Relaxed structures: Im-3m Na(111) on R-3 NiTiO3(0001)

3 cells of Na(111) on 4 of NiTiO3(0001), with [11-2] along [2-1-10]; the film is strained by −2.1% and −2.1% in the plane and +1.7% along its normal. The learned potential PET-MAD placed the film on the substrate, for up to three pairs of terminations. DFT then relaxed up to 6 Å on each side of the interface, with the rest of the substrate held and the rest of the film rigid, and the same atoms of each slab alone.

The interface (Na30Ni32O96Ti32), relaxed in r2SCAN+rVV10:
190
Lattice="10.0368 0 0 5.0184 8.6921 0 0 0 43.2" pbc="T T F"
Ni 2.508 1.449 7.034
Ni 7.527 1.449 7.034
Ni 5.017 5.795 7.034
Ni 10.036 5.795 7.034
O 4.362 1.4 7.388
O 9.38 1.4 7.388
O 6.643 3.079 7.389
O 11.662 3.079 7.389
O 4.046 4.214 7.387
O 9.064 4.214 7.387
O 6.871 5.746 7.388
O 11.89 5.746 7.388
O 9.152 7.425 7.389
O 14.171 7.425 7.389
O 6.555 8.56 7.387
O 11.574 8.56 7.387
Ti 5.017 2.897 8.222
Ti 10.036 2.897 8.222
Ti 7.526 7.243 8.222
Ti 12.545 7.243 8.222
Ti 0 -0.001 8.726
Ti 5.018 -0.001 8.726
Ti 2.509 4.346 8.726
Ti 7.527 4.346 8.726
O 5.737 1.51 9.594
O 10.755 1.51 9.594
O 3.458 2.97 9.597
O 8.477 2.97 9.597
O 5.862 4.214 9.597
O 10.88 4.214 9.597
O 8.246 5.856 9.594
O 13.264 5.856 9.594
O 5.968 7.316 9.597
O 10.986 7.316 9.597
O 8.371 8.56 9.597
O 13.389 8.56 9.597
Ni 2.509 1.449 10.557
Ni 7.527 1.449 10.557
Ni 5.018 5.796 10.557
Ni 10.036 5.796 10.557
Ni 5.018 2.898 11.082
Ni 10.036 2.898 11.082
Ni 7.527 7.244 11.082
Ni 12.545 7.244 11.082
O 1.69 0.142 12.024
O 6.708 0.142 12.024
O 4.05 1.392 12.024
O 9.069 1.392 12.024
O 1.787 2.812 12.024
O 6.806 2.812 12.024
O 4.199 4.488 12.024
O 9.217 4.488 12.024
O 6.559 5.738 12.024
O 11.578 5.738 12.024
O 4.297 7.158 12.024
O 9.315 7.158 12.024
Ti 0 0 12.819
Ti 5.018 0 12.819
Ti 2.509 4.346 12.819
Ti 7.528 4.346 12.819
Ti 2.509 1.449 13.436
Ti 7.528 1.449 13.436
Ti 5.018 5.795 13.436
Ti 10.037 5.795 13.436
O 3.477 0.056 14.23
O 8.496 0.056 14.23
O 0.819 1.306 14.23
O 5.838 1.306 14.23
O 3.231 2.983 14.23
O 8.249 2.983 14.23
O 5.986 4.402 14.23
O 11.005 4.402 14.23
O 3.329 5.652 14.23
O 8.347 5.652 14.23
O 5.74 7.329 14.23
O 10.758 7.329 14.23
Ni 5.018 2.897 15.177
Ni 10.037 2.897 15.177
Ni 7.528 7.243 15.177
Ni 12.546 7.243 15.177
Ni 0 0 15.63
Ni 5.018 0 15.63
Ni 2.509 4.346 15.63
Ni 7.528 4.346 15.63
O 4.199 1.591 16.577
O 9.217 1.591 16.577
O 6.559 2.841 16.577
O 11.578 2.841 16.577
O 4.297 4.26 16.577
O 9.315 4.26 16.577
O 6.708 5.937 16.577
O 11.727 5.937 16.577
O 9.069 7.187 16.577
O 14.087 7.187 16.577
O 6.806 8.606 16.577
O 11.824 8.606 16.577
Ti 2.509 1.449 17.372
Ti 7.528 1.449 17.372
Ti 5.018 5.795 17.372
Ti 10.037 5.795 17.372
Ti 5.018 2.897 17.988
Ti 10.037 2.897 17.988
Ti 7.528 7.243 17.988
Ti 12.546 7.243 17.988
O 3.231 0.086 18.783
O 8.249 0.086 18.783
O 0.968 1.505 18.783
O 5.986 1.505 18.783
O 3.329 2.755 18.783
O 8.347 2.755 18.783
O 5.74 4.432 18.783
O 10.758 4.432 18.783
O 3.477 5.851 18.783
O 8.496 5.851 18.783
O 5.838 7.101 18.783
O 10.856 7.101 18.783
Ni 7.539 4.345 19.725
Ni 5.008 0.011 19.765
Ni 10.028 0.008 19.77
Ni 2.522 4.343 19.761
Ni 7.528 1.449 20.073
Ni 2.513 1.454 20.063
Ni 5.013 5.802 20.183
Ni 10.042 5.803 20.183
O 6.812 5.732 21.141
O 1.581 0.025 21.237
O 6.606 0.015 21.235
O 4.214 1.411 21.245
O 6.732 2.952 21.242
O 11.746 2.965 21.245
O 4.089 4.289 21.21
O 9.107 4.29 21.177
O 11.834 5.706 21.172
O 9.206 7.394 21.175
O 14.229 7.401 21.172
O 9.214 1.415 21.265
Ti 12.567 7.203 22.049
Ti 10.027 2.952 22.141
Ti 7.53 7.219 22.052
Ti 5.012 2.952 22.158
Ni 2.507 1.478 22.538
Ti 7.538 4.412 22.488
Ni 7.54 1.492 22.593
Ti 12.566 4.4 22.588
Ti 10.046 8.646 22.582
Ti 15.028 8.667 22.621
O 5.744 1.472 23.414
O 10.764 1.486 23.394
O 3.467 2.994 23.431
O 8.494 3.054 23.449
O 5.947 4.163 23.436
O 10.943 4.171 23.445
O 8.147 5.913 23.421
O 13.213 5.917 23.421
O 5.938 7.302 23.378
O 10.963 7.292 23.385
O 8.387 8.622 23.415
O 13.368 8.574 23.399
Ni 9.967 5.742 23.905
Ni 4.999 5.731 23.968
Na 4.317 1.722 25.143
Na 12.434 7.369 25.124
Na 7.403 7.521 25.067
Na 10.552 2.78 25.208
Na 7.185 3.786 25.347
Na 5.267 6.681 27.18
Na 9.484 6.161 27.363
Na 3.234 4.099 27.501
Na 8.56 1.219 27.831
Na 2.088 0.869 28.578
Na 6.891 4.141 29.042
Na 12.262 6.965 29.227
Na 5.299 1.131 29.915
Na 10.459 3.883 30.094
Na 5.441 7.003 30.575
Na 8.747 1.109 31.382
Na 3.729 4.006 31.382
Na 8.747 6.904 31.382
Na 2.056 1.109 32.65
Na 7.074 4.006 32.65
Na 12.092 6.903 32.65
Na 5.401 1.109 33.938
Na 10.42 4.006 33.938
Na 5.401 6.904 33.938
Na 8.752 1.113 34.937
Na 3.733 4.011 34.937
Na 8.752 6.908 34.937
Na 2.065 1.113 36.2
Na 7.084 4.011 36.2
Na 12.102 6.908 36.2

The strained slab of Im-3m Na(111) alone (Na30), relaxed in r2SCAN+rVV10:
30
Lattice="10.0368 0 0 5.0184 8.6921 0 0 0 24" pbc="T T F"
Na 2.052 1.149 6.608
Na 7.097 4.053 6.616
Na 12.106 6.909 6.617
Na 5.409 1.146 7.939
Na 10.416 4.04 7.988
Na 5.404 6.942 7.972
Na 8.737 1.137 8.874
Na 3.739 4.029 8.878
Na 8.75 6.946 8.875
Na 2.051 1.136 10.201
Na 7.076 4.042 10.202
Na 12.089 6.924 10.199
Na 5.399 1.137 11.507
Na 10.416 4.034 11.522
Na 5.4 6.929 11.524
Na 8.743 1.134 12.574
Na 3.724 4.031 12.574
Na 8.743 6.928 12.574
Na 2.051 1.133 13.843
Na 7.07 4.031 13.843
Na 12.088 6.928 13.843
Na 5.397 1.133 15.13
Na 10.415 4.031 15.13
Na 5.397 6.928 15.13
Na 8.747 1.138 16.129
Na 3.729 4.035 16.129
Na 8.747 6.933 16.129
Na 2.061 1.138 17.392
Na 7.079 4.035 17.392
Na 12.098 6.933 17.392
